Relaxed structures: Fm-3m LiF(100) on Pm-3m LaAlO3(110)

8 cells of LiF(100) on 3 of LaAlO3(110), with [011] along [1-10]; the film is strained by +0.9% and −4.8% in the plane and +1.5% along its normal. The learned potential PET-MAD placed the film on the substrate, for up to three pairs of terminations. DFT then relaxed up to 6 Å on each side of the interface, with the rest of the substrate held and the rest of the film rigid, and the same atoms of each slab alone.

The interface (21 Al, 72 F, 21 La, 72 Li and 63 O atoms), relaxed in r2SCAN+rVV10:
249
Lattice="0 5.3384 0 -11.3245 0 0 0 0 50.4" pbc="T T F"
O -9.436 4.324 6.99
O -5.662 4.324 6.99
O -1.887 4.324 6.99
O -7.549 2.528 7.891
O -3.774 2.528 7.891
O 0.001 2.528 7.891
La -7.549 5.275 7.955
La -3.774 5.275 7.955
La 0.001 5.275 7.955
Al -9.435 2.824 8.064
Al -5.661 2.824 8.064
Al -1.886 2.824 8.064
O -9.435 1.278 9.199
O -5.661 1.278 9.199
O -1.886 1.278 9.199
O -9.437 3.895 9.516
O -5.662 3.895 9.516
O -1.887 3.895 9.516
Al -9.436 0.003 10.674
O -7.549 0.019 10.675
Al -5.661 0.003 10.674
O -3.774 0.019 10.675
Al -1.886 0.003 10.674
O 0 0.019 10.675
La -7.551 2.647 10.7
La -3.777 2.647 10.7
La -0.002 2.647 10.7
O -9.436 1.38 11.968
O -5.662 1.38 11.968
O -1.887 1.38 11.968
O -9.435 4.064 12.083
O -5.66 4.064 12.083
O -1.885 4.064 12.083
La -7.55 0 13.351
La -3.775 0 13.351
La 0 0 13.351
Al -9.437 2.669 13.351
O -7.55 2.669 13.351
Al -5.662 2.669 13.351
O -3.775 2.669 13.351
Al -1.887 2.669 13.351
O 0 2.669 13.351
O -9.437 1.335 14.685
O -5.662 1.335 14.685
O -1.887 1.335 14.685
O -9.437 4.004 14.685
O -5.662 4.004 14.685
O -1.887 4.004 14.685
Al -9.437 0 16.02
O -7.55 0 16.02
Al -5.662 0 16.02
O -3.775 0 16.02
Al -1.887 0 16.02
O 0 0 16.02
La -7.55 2.669 16.02
La -3.775 2.669 16.02
La 0 2.669 16.02
O -9.437 1.335 17.354
O -5.662 1.335 17.354
O -1.887 1.335 17.354
O -9.437 4.004 17.354
O -5.662 4.004 17.354
O -1.887 4.004 17.354
La -7.55 0 18.689
La -3.775 0 18.689
La 0 0 18.689
Al -9.437 2.669 18.689
O -7.55 2.669 18.689
Al -5.662 2.669 18.689
O -3.775 2.669 18.689
Al -1.887 2.669 18.689
O 0 2.669 18.689
O -9.427 4.078 19.951
O -5.671 4.076 19.953
O -1.887 4.065 19.961
O -9.434 1.397 20.099
O -5.666 1.396 20.098
O -1.886 1.39 20.091
La -3.763 2.646 21.342
La -0.015 2.647 21.343
La -7.55 2.655 21.334
O -7.548 0.027 21.399
O -3.768 0.025 21.359
O -0.007 0.023 21.362
Al -9.446 5.336 21.378
Al -5.652 5.335 21.379
Al -1.888 5.336 21.388
O -9.466 3.869 22.505
O -5.627 3.87 22.508
O -1.892 3.877 22.531
O -9.477 1.234 22.887
O -5.617 1.234 22.889
O -1.89 1.246 22.893
Al -9.438 2.795 23.931
Al -5.659 2.796 23.935
O -7.548 2.511 24.032
Al -1.887 2.824 23.98
La -7.55 5.303 24.137
O -3.759 2.534 24.169
O -0.014 2.536 24.154
La -11.305 5.309 24.175
La -3.791 5.309 24.179
O -9.392 4.204 25.048
O -5.709 4.207 25.05
O -1.88 4.3 25.087
F -7.572 0.552 26.681
F -10.567 0.525 26.853
F -4.593 0.521 26.892
Li -9.111 4.391 26.916
Li -6.037 4.386 26.919
Li -6.144 1.849 27.286
Li -9.008 1.857 27.277
F -7.574 3.162 27.292
Li -3.234 4.42 27.325
Li -0.622 4.415 27.271
F -1.92 0.495 27.404
Li -3.313 1.819 27.431
Li -0.521 1.819 27.427
F -10.469 3.129 27.398
F -4.69 3.125 27.412
F -1.921 3.078 27.501
F -8.979 1.761 29.243
Li -7.578 3.174 29.203
F -6.179 1.761 29.252
Li -10.395 3.154 29.296
Li -4.764 3.151 29.307
F -8.991 4.499 29.302
F -6.165 4.499 29.309
Li -10.402 0.445 29.391
Li -7.579 0.44 29.395
Li -4.757 0.448 29.392
Li -1.914 0.461 29.351
F -3.365 1.776 29.393
F -0.464 1.776 29.387
Li -1.913 3.131 29.387
F -3.347 4.484 29.365
F -0.485 4.484 29.362
F -7.579 0.467 31.347
Li -8.988 1.807 31.35
F -10.391 3.132 31.348
F -7.578 3.13 31.327
Li -8.989 4.457 31.347
Li -6.168 4.458 31.348
F -10.388 0.464 31.364
F -4.766 0.464 31.366
F -1.914 0.462 31.371
Li -6.169 1.807 31.35
Li -3.338 1.796 31.359
Li -0.492 1.796 31.358
F -4.764 3.132 31.35
F -1.915 3.132 31.363
Li -3.335 4.467 31.357
Li -0.495 4.467 31.355
Li -10.408 0.463 33.367
Li -7.577 0.463 33.367
Li -4.746 0.463 33.367
Li -1.915 0.463 33.367
F -8.993 1.798 33.367
F -6.162 1.798 33.367
F -3.33 1.798 33.367
F -0.499 1.798 33.367
Li -10.408 3.132 33.367
Li -7.577 3.132 33.367
Li -4.746 3.132 33.367
Li -1.915 3.132 33.367
F -8.993 4.467 33.367
F -6.162 4.467 33.367
F -3.33 4.467 33.367
F -0.499 4.467 33.367
F -10.408 0.463 35.379
F -7.577 0.463 35.379
F -4.746 0.463 35.379
F -1.915 0.463 35.379
Li -8.993 1.798 35.379
Li -6.162 1.798 35.379
Li -3.33 1.798 35.379
Li -0.499 1.798 35.379
F -10.408 3.132 35.379
F -7.577 3.132 35.379
F -4.746 3.132 35.379
F -1.915 3.132 35.379
Li -8.993 4.467 35.379
Li -6.162 4.467 35.379
Li -3.33 4.467 35.379
Li -0.499 4.467 35.379
Li -10.408 0.463 37.392
Li -7.577 0.463 37.392
Li -4.746 0.463 37.392
Li -1.915 0.463 37.392
F -8.993 1.798 37.392
F -6.162 1.798 37.392
F -3.33 1.798 37.392
F -0.499 1.798 37.392
Li -10.408 3.132 37.392
Li -7.577 3.132 37.392
Li -4.746 3.132 37.392
Li -1.915 3.132 37.392
F -8.993 4.467 37.392
F -6.162 4.467 37.392
F -3.33 4.467 37.392
F -0.499 4.467 37.392
F -10.408 0.463 39.404
F -7.577 0.463 39.404
F -4.746 0.463 39.404
F -1.915 0.463 39.404
Li -8.993 1.798 39.404
Li -6.162 1.798 39.404
Li -3.33 1.798 39.404
Li -0.499 1.798 39.404
F -10.408 3.132 39.404
F -7.577 3.132 39.404
F -4.746 3.132 39.404
F -1.915 3.132 39.404
Li -8.993 4.467 39.404
Li -6.162 4.467 39.404
Li -3.33 4.467 39.404
Li -0.499 4.467 39.404
Li -10.405 0.464 41.424
Li -7.574 0.464 41.424
Li -4.743 0.464 41.424
Li -1.912 0.464 41.424
F -8.99 1.798 41.418
F -6.159 1.798 41.418
F -3.328 1.798 41.418
F -0.497 1.798 41.418
Li -10.405 3.133 41.424
Li -7.574 3.133 41.424
Li -4.743 3.133 41.424
Li -1.912 3.133 41.424
F -8.99 4.467 41.418
F -6.159 4.467 41.418
F -3.328 4.467 41.418
F -0.497 4.467 41.418
Li -8.991 1.795 43.381
Li -6.16 1.795 43.381
Li -3.329 1.795 43.381
Li -0.498 1.795 43.381
Li -8.991 4.464 43.381
Li -6.16 4.464 43.381
Li -3.329 4.464 43.381
Li -0.498 4.464 43.381
F -10.404 0.463 43.463
F -7.573 0.463 43.463
F -4.742 0.463 43.463
F -1.911 0.463 43.463
F -10.404 3.132 43.463
F -7.573 3.132 43.463
F -4.742 3.132 43.463
F -1.911 3.132 43.463

The strained slab of Fm-3m LiF(100) alone (72 F and 72 Li atoms), relaxed in r2SCAN+rVV10:
144
Lattice="0 5.3384 0 -11.3245 0 0 0 0 30.24" pbc="T T F"
F -10.4 0.462 7.048
F -7.569 0.462 7.049
F -4.738 0.462 7.049
F -1.907 0.462 7.048
F -10.4 3.131 7.048
F -7.569 3.131 7.049
F -4.738 3.131 7.048
F -1.906 3.131 7.049
Li -8.985 1.796 7.107
Li -6.154 1.796 7.108
Li -3.323 1.795 7.108
Li -0.491 1.796 7.107
Li -8.986 4.464 7.108
Li -6.154 4.465 7.108
Li -3.323 4.465 7.107
Li -0.491 4.465 7.107
Li -10.401 0.461 9.072
Li -7.57 0.462 9.072
Li -4.739 0.463 9.07
Li -1.908 0.462 9.074
F -8.985 1.797 9.083
F -6.154 1.797 9.083
F -3.323 1.797 9.083
F -0.491 1.797 9.084
Li -10.402 3.132 9.075
Li -7.571 3.131 9.07
Li -4.739 3.13 9.074
Li -1.908 3.131 9.068
F -8.985 4.466 9.083
F -6.154 4.466 9.083
F -3.323 4.466 9.084
F -0.491 4.466 9.083
F -10.401 0.463 11.097
F -7.57 0.463 11.096
F -4.739 0.463 11.096
F -1.908 0.463 11.096
Li -8.987 1.798 11.097
Li -6.156 1.798 11.096
Li -3.324 1.798 11.096
Li -0.493 1.797 11.095
F -10.401 3.133 11.096
F -7.57 3.132 11.096
F -4.739 3.132 11.096
F -1.908 3.132 11.096
Li -8.987 4.467 11.097
Li -6.155 4.466 11.095
Li -3.324 4.467 11.095
Li -0.494 4.467 11.097
Li -10.402 0.464 13.11
Li -7.571 0.464 13.11
Li -4.74 0.464 13.11
Li -1.909 0.464 13.11
F -8.987 1.799 13.11
F -6.156 1.799 13.11
F -3.324 1.799 13.11
F -0.493 1.799 13.11
Li -10.402 3.134 13.11
Li -7.571 3.134 13.11
Li -4.74 3.134 13.11
Li -1.909 3.134 13.11
F -8.987 4.468 13.11
F -6.156 4.468 13.11
F -3.324 4.468 13.11
F -0.493 4.468 13.11
F -10.402 0.464 15.122
F -7.571 0.464 15.122
F -4.74 0.464 15.122
F -1.909 0.464 15.122
Li -8.987 1.799 15.122
Li -6.156 1.799 15.122
Li -3.324 1.799 15.122
Li -0.493 1.799 15.122
F -10.402 3.134 15.122
F -7.571 3.134 15.122
F -4.74 3.134 15.122
F -1.909 3.134 15.122
Li -8.987 4.468 15.122
Li -6.156 4.468 15.122
Li -3.324 4.468 15.122
Li -0.493 4.468 15.122
Li -10.402 0.464 17.134
Li -7.571 0.464 17.134
Li -4.74 0.464 17.134
Li -1.909 0.464 17.134
F -8.987 1.799 17.134
F -6.156 1.799 17.134
F -3.324 1.799 17.134
F -0.493 1.799 17.134
Li -10.402 3.134 17.134
Li -7.571 3.134 17.134
Li -4.74 3.134 17.134
Li -1.909 3.134 17.134
F -8.987 4.468 17.134
F -6.156 4.468 17.134
F -3.324 4.468 17.134
F -0.493 4.468 17.134
F -10.402 0.464 19.146
F -7.571 0.464 19.146
F -4.74 0.464 19.146
F -1.909 0.464 19.146
Li -8.987 1.799 19.146
Li -6.156 1.799 19.146
Li -3.324 1.799 19.146
Li -0.493 1.799 19.146
F -10.402 3.134 19.146
F -7.571 3.134 19.146
F -4.74 3.134 19.146
F -1.909 3.134 19.146
Li -8.987 4.468 19.146
Li -6.156 4.468 19.146
Li -3.324 4.468 19.146
Li -0.493 4.468 19.146
Li -10.4 0.465 21.167
Li -7.568 0.465 21.167
Li -4.737 0.465 21.167
Li -1.906 0.465 21.167
F -8.985 1.799 21.161
F -6.153 1.799 21.161
F -3.322 1.799 21.161
F -0.491 1.799 21.161
Li -10.4 3.134 21.167
Li -7.568 3.134 21.167
Li -4.737 3.134 21.167
Li -1.906 3.134 21.167
F -8.985 4.468 21.161
F -6.153 4.468 21.161
F -3.322 4.468 21.161
F -0.491 4.468 21.161
Li -8.985 1.796 23.124
Li -6.154 1.796 23.124
Li -3.323 1.796 23.124
Li -0.492 1.796 23.124
Li -8.985 4.465 23.124
Li -6.154 4.465 23.124
Li -3.323 4.465 23.124
Li -0.492 4.465 23.124
F -10.398 0.464 23.206
F -7.567 0.464 23.206
F -4.736 0.464 23.206
F -1.905 0.464 23.206
F -10.398 3.133 23.206
F -7.567 3.133 23.206
F -4.736 3.133 23.206
F -1.905 3.133 23.206
